Relaxed structures: I4/mmm SrO2(001) on F-43m ZnS(100)

5 cells of SrO2(001) on 4 of ZnS(100), with [2-10] along [01-1]; the film is strained by −3.8% and −3.8% in the plane and +2.5% along its normal. The learned potential PET-MAD placed the film on the substrate, for up to three pairs of terminations. DFT then relaxed up to 6 Å on each side of the interface, with the rest of the substrate held and the rest of the film rigid, and the same atoms of each slab alone.

The interface (60 O, 28 S, 30 Sr and 28 Zn atoms), relaxed in r2SCAN+rVV10:
146
Lattice="0 7.595 0 -7.595 0 0 0 0 51.2" pbc="T T F"
Zn -5.702 1.901 6.767
Zn -1.904 5.698 6.767
S -3.593 1.901 6.963
S -0.215 1.901 6.967
S -7.39 5.699 6.963
S -4.012 5.699 6.967
Zn -3.8 0.003 8.354
Zn -0.002 0.001 8.354
Zn -3.799 3.799 8.354
Zn -0.002 3.801 8.354
S -5.698 0.018 9.706
S -5.699 3.783 9.704
S -1.901 3.815 9.706
S -1.901 7.58 9.704
Zn -1.898 1.899 11.044
Zn -5.696 5.696 11.044
Zn -5.696 1.901 11.066
Zn -1.898 5.698 11.066
S -3.798 1.899 12.388
S 0 1.899 12.388
S -3.798 5.696 12.388
S 0 5.696 12.388
Zn -3.798 0 13.73
Zn 0 0 13.73
Zn -3.798 3.798 13.73
Zn 0 3.798 13.73
S -5.696 0 15.073
S -1.899 0 15.073
S -5.696 3.798 15.073
S -1.899 3.798 15.073
Zn -5.696 1.899 16.416
Zn -1.899 1.899 16.416
Zn -5.696 5.696 16.416
Zn -1.899 5.696 16.416
S -3.798 1.899 17.758
S 0 1.899 17.758
S -3.798 5.696 17.758
S 0 5.696 17.758
Zn -0.013 0.002 19.108
Zn -3.783 3.796 19.108
Zn -0.014 3.798 19.094
Zn -3.781 7.594 19.094
S -5.684 0 20.419
S -5.706 3.796 20.42
S -1.908 0 20.465
S -1.888 3.796 20.464
Zn -5.695 1.898 21.755
Zn -1.898 1.898 21.822
Zn -5.694 5.696 21.763
Zn -1.896 5.695 21.831
S -7.569 1.645 23.163
S -3.822 2.151 23.164
S -3.822 5.566 23.171
S -7.565 5.823 23.171
Zn -3.995 0.058 23.702
Zn -7.389 3.736 23.703
O -4.91 0.32 25.662
O -6.474 3.443 25.661
O -1.895 1.881 25.882
O -3.386 4.989 25.981
O -0.401 6.369 25.981
Sr -7.229 1.101 26.337
Sr -4.155 2.664 26.343
Sr -5.691 5.68 26.625
Sr -1.176 4.172 26.848
Sr -2.612 7.186 26.846
O -4.926 0.399 27.178
O -6.457 3.368 27.177
O -1.893 1.881 27.388
O -3.465 4.858 27.483
O -0.322 6.501 27.483
O -7.198 1.143 29.295
O -4.183 2.621 29.295
O -1.106 4.165 29.311
O -5.69 5.679 29.299
O -2.68 7.194 29.311
Sr -1.893 1.882 30.017
Sr -3.422 4.904 30.042
Sr -0.364 6.456 30.041
Sr -4.945 0.37 30.076
Sr -6.436 3.394 30.077
O -7.21 1.122 30.797
O -4.172 2.641 30.797
O -1.134 4.16 30.797
O -5.691 5.679 30.797
O -2.653 7.198 30.797
O -4.931 0.363 32.695
O -1.893 1.882 32.695
O -6.45 3.401 32.695
O -3.412 4.92 32.695
O -0.374 6.439 32.695
Sr -7.209 1.123 33.449
Sr -4.171 2.642 33.449
Sr -1.133 4.161 33.449
Sr -5.69 5.68 33.449
Sr -2.652 7.199 33.449
O -4.931 0.363 34.201
O -1.893 1.882 34.201
O -6.45 3.401 34.201
O -3.412 4.92 34.201
O -0.374 6.439 34.201
O -7.209 1.123 36.099
O -4.171 2.642 36.099
O -1.133 4.16 36.099
O -5.69 5.679 36.099
O -2.652 7.199 36.099
Sr -4.931 0.364 36.853
Sr -1.893 1.883 36.853
Sr -6.45 3.402 36.853
Sr -3.412 4.921 36.853
Sr -0.374 6.44 36.853
O -7.21 1.122 37.605
O -4.172 2.641 37.605
O -1.134 4.16 37.605
O -5.691 5.679 37.605
O -2.653 7.198 37.605
O -4.931 0.363 39.503
O -1.893 1.882 39.503
O -6.45 3.401 39.503
O -3.412 4.92 39.503
O -0.374 6.439 39.503
Sr -7.215 1.123 40.247
Sr -4.177 2.642 40.247
Sr -1.139 4.161 40.247
Sr -5.696 5.68 40.247
Sr -2.658 7.199 40.247
O -4.935 0.364 41.001
O -1.897 1.883 41.001
O -6.454 3.402 41.001
O -3.416 4.921 41.001
O -0.378 6.44 41.001
O -7.206 1.116 42.916
O -4.168 2.635 42.916
O -1.13 4.154 42.916
O -5.687 5.673 42.916
O -2.649 7.192 42.916
Sr -4.928 0.355 43.633
Sr -1.89 1.874 43.633
Sr -6.447 3.393 43.633
Sr -3.409 4.912 43.633
Sr -0.371 6.431 43.633
O -7.207 1.114 44.428
O -4.17 2.633 44.428
O -1.132 4.152 44.428
O -5.689 5.671 44.428
O -2.651 7.19 44.428

The strained slab of I4/mmm SrO2(001) alone (60 O and 30 Sr atoms), relaxed in r2SCAN+rVV10:
90
Lattice="0 7.595 0 -7.595 0 0 0 0 32" pbc="T T F"
O -4.928 0.36 6.743
O -1.89 1.879 6.743
O -6.447 3.398 6.744
O -3.409 4.917 6.744
O -0.371 6.436 6.744
Sr -7.207 1.119 7.541
Sr -4.169 2.638 7.542
Sr -1.131 4.157 7.542
Sr -5.688 5.676 7.542
Sr -2.65 7.195 7.541
O -4.928 0.36 8.251
O -1.89 1.879 8.25
O -6.447 3.397 8.251
O -3.409 4.917 8.251
O -0.371 6.436 8.251
O -7.207 1.123 10.154
O -4.17 2.642 10.154
O -1.131 4.161 10.154
O -5.689 5.68 10.154
O -2.651 7.199 10.154
Sr -4.929 0.363 10.896
Sr -1.891 1.882 10.896
Sr -6.448 3.401 10.896
Sr -3.41 4.92 10.896
Sr -0.372 6.439 10.896
O -7.207 1.123 11.648
O -4.169 2.642 11.648
O -1.131 4.161 11.648
O -5.688 5.68 11.648
O -2.65 7.199 11.648
O -4.928 0.363 13.545
O -1.89 1.882 13.545
O -6.447 3.401 13.545
O -3.409 4.92 13.545
O -0.371 6.439 13.545
Sr -7.206 1.123 14.299
Sr -4.168 2.643 14.299
Sr -1.13 4.162 14.299
Sr -5.687 5.681 14.299
Sr -2.649 7.199 14.299
O -4.928 0.363 15.051
O -1.89 1.882 15.051
O -6.447 3.401 15.051
O -3.409 4.92 15.051
O -0.371 6.439 15.051
O -7.207 1.123 16.949
O -4.169 2.642 16.949
O -1.131 4.161 16.949
O -5.688 5.68 16.949
O -2.65 7.199 16.949
Sr -4.928 0.364 17.703
Sr -1.89 1.883 17.703
Sr -6.447 3.402 17.703
Sr -3.409 4.921 17.703
Sr -0.371 6.44 17.703
O -7.207 1.123 18.455
O -4.169 2.642 18.455
O -1.131 4.161 18.455
O -5.688 5.68 18.455
O -2.65 7.199 18.455
O -4.928 0.363 20.353
O -1.89 1.882 20.353
O -6.447 3.401 20.353
O -3.409 4.92 20.353
O -0.371 6.439 20.353
Sr -7.212 1.123 21.097
Sr -4.174 2.642 21.097
Sr -1.136 4.161 21.097
Sr -5.693 5.68 21.097
Sr -2.655 7.199 21.097
O -4.933 0.365 21.851
O -1.895 1.884 21.851
O -6.452 3.403 21.851
O -3.414 4.922 21.851
O -0.376 6.441 21.851
O -7.203 1.117 23.766
O -4.165 2.636 23.766
O -1.127 4.155 23.766
O -5.684 5.674 23.766
O -2.646 7.193 23.766
Sr -4.926 0.356 24.483
Sr -1.888 1.875 24.483
Sr -6.445 3.394 24.483
Sr -3.407 4.913 24.483
Sr -0.369 6.432 24.483
O -7.205 1.114 25.278
O -4.167 2.633 25.278
O -1.129 4.152 25.278
O -5.686 5.671 25.278
O -2.648 7.19 25.278

The interface (60 O, 28 S, 30 Sr and 28 Zn atoms), relaxed in r2SCAN+rVV10:
146
Lattice="0 7.595 0 -7.595 0 0 0 0 53.76" pbc="T T F"
S -0.004 1.899 6.75
S -3.802 5.696 6.75
Zn -0.004 0.452 8.36
Zn -0.002 3.349 8.358
Zn -3.801 4.25 8.36
Zn -3.8 7.146 8.358
S -5.699 0.003 9.622
S -1.905 0.003 9.623
S -5.702 3.801 9.623
S -1.901 3.8 9.622
Zn -5.673 1.902 10.976
Zn -1.927 1.902 10.977
Zn -5.725 5.699 10.977
Zn -1.876 5.699 10.976
S -3.8 1.899 12.332
S -0.003 1.899 12.303
S -3.8 5.696 12.303
S -0.003 5.697 12.332
Zn -3.798 0 13.659
Zn 0 0 13.659
Zn -3.798 3.798 13.659
Zn 0 3.798 13.659
S -5.696 0 15.001
S -1.899 0 15.001
S -5.696 3.798 15.001
S -1.899 3.798 15.001
Zn -5.696 1.899 16.344
Zn -1.899 1.899 16.344
Zn -5.696 5.696 16.344
Zn -1.899 5.696 16.344
S -3.798 1.899 17.686
S 0 1.899 17.686
S -3.798 5.696 17.686
S 0 5.696 17.686
Zn -3.798 0 19.029
Zn 0 0 19.029
Zn -3.798 3.798 19.029
Zn 0 3.798 19.029
S -5.694 0.003 20.379
S -1.9 0.001 20.359
S -5.695 3.795 20.359
S -1.901 3.793 20.378
Zn -5.69 1.923 21.718
Zn -1.905 1.873 21.718
Zn -5.69 5.672 21.704
Zn -1.904 5.718 21.704
S 0 5.7 23.045
S -3.797 1.894 23.083
S 0 1.903 23.06
S -3.796 5.688 23.065
Zn -3.321 3.799 24.342
Zn -0.434 3.812 24.323
Zn -7.157 7.592 24.32
Zn -4.27 7.576 24.337
S -1.865 3.792 25.948
S -5.725 7.593 25.944
O -6.933 4.181 28.427
O -3.907 5.718 28.445
O -0.877 7.257 28.423
O -5.416 1.184 28.516
O -2.399 2.659 28.514
Sr -1.629 4.956 29.186
Sr -6.182 6.482 29.19
Sr -3.149 0.399 29.319
Sr -0.11 1.922 29.287
Sr -4.665 3.443 29.324
O -6.953 4.218 29.935
O -0.86 7.22 29.931
O -5.431 1.159 30.019
O -2.385 2.684 30.016
O -3.904 5.718 29.953
O -3.14 0.4 31.872
O -0.109 1.921 31.869
O -4.672 3.443 31.872
O -1.629 4.964 31.865
O -6.183 6.474 31.865
Sr -5.426 1.158 32.619
Sr -2.386 2.685 32.619
Sr -6.949 4.204 32.615
Sr -3.906 5.719 32.618
Sr -0.864 7.234 32.615
O -3.147 0.402 33.362
O -0.109 1.921 33.362
O -4.666 3.44 33.362
O -1.628 4.959 33.362
O -6.185 6.478 33.362
O -5.425 1.162 35.259
O -2.387 2.681 35.259
O -6.944 4.2 35.259
O -3.906 5.719 35.259
O -0.868 7.238 35.259
Sr -3.146 0.403 36.013
Sr -0.108 1.922 36.013
Sr -4.665 3.441 36.013
Sr -1.627 4.96 36.013
Sr -6.184 6.479 36.013
O -5.425 1.162 36.766
O -2.387 2.681 36.766
O -6.944 4.2 36.766
O -3.906 5.719 36.766
O -0.868 7.238 36.766
O -3.147 0.403 38.663
O -0.108 1.921 38.663
O -4.665 3.441 38.663
O -1.627 4.96 38.663
O -6.184 6.478 38.663
Sr -5.425 1.163 39.417
Sr -2.387 2.682 39.417
Sr -6.944 4.201 39.417
Sr -3.906 5.72 39.417
Sr -0.868 7.239 39.417
O -3.147 0.402 40.169
O -0.109 1.921 40.169
O -4.666 3.44 40.169
O -1.628 4.959 40.169
O -6.185 6.478 40.169
O -5.425 1.162 42.067
O -2.387 2.681 42.067
O -6.944 4.2 42.067
O -3.906 5.719 42.067
O -0.868 7.238 42.067
Sr -3.152 0.403 42.811
Sr -0.114 1.922 42.811
Sr -4.671 3.441 42.811
Sr -1.633 4.96 42.811
Sr -6.19 6.479 42.811
O -5.429 1.163 43.565
O -2.391 2.682 43.565
O -6.948 4.201 43.565
O -3.91 5.72 43.565
O -0.872 7.239 43.565
O -3.143 0.396 45.48
O -0.105 1.915 45.48
O -4.662 3.434 45.48
O -1.624 4.953 45.48
O -6.181 6.472 45.48
Sr -5.422 1.154 46.197
Sr -2.384 2.673 46.197
Sr -6.941 4.192 46.197
Sr -3.903 5.711 46.197
Sr -0.865 7.23 46.197
O -3.145 0.394 46.992
O -0.107 1.913 46.992
O -4.664 3.432 46.992
O -1.626 4.951 46.992
O -6.183 6.47 46.992
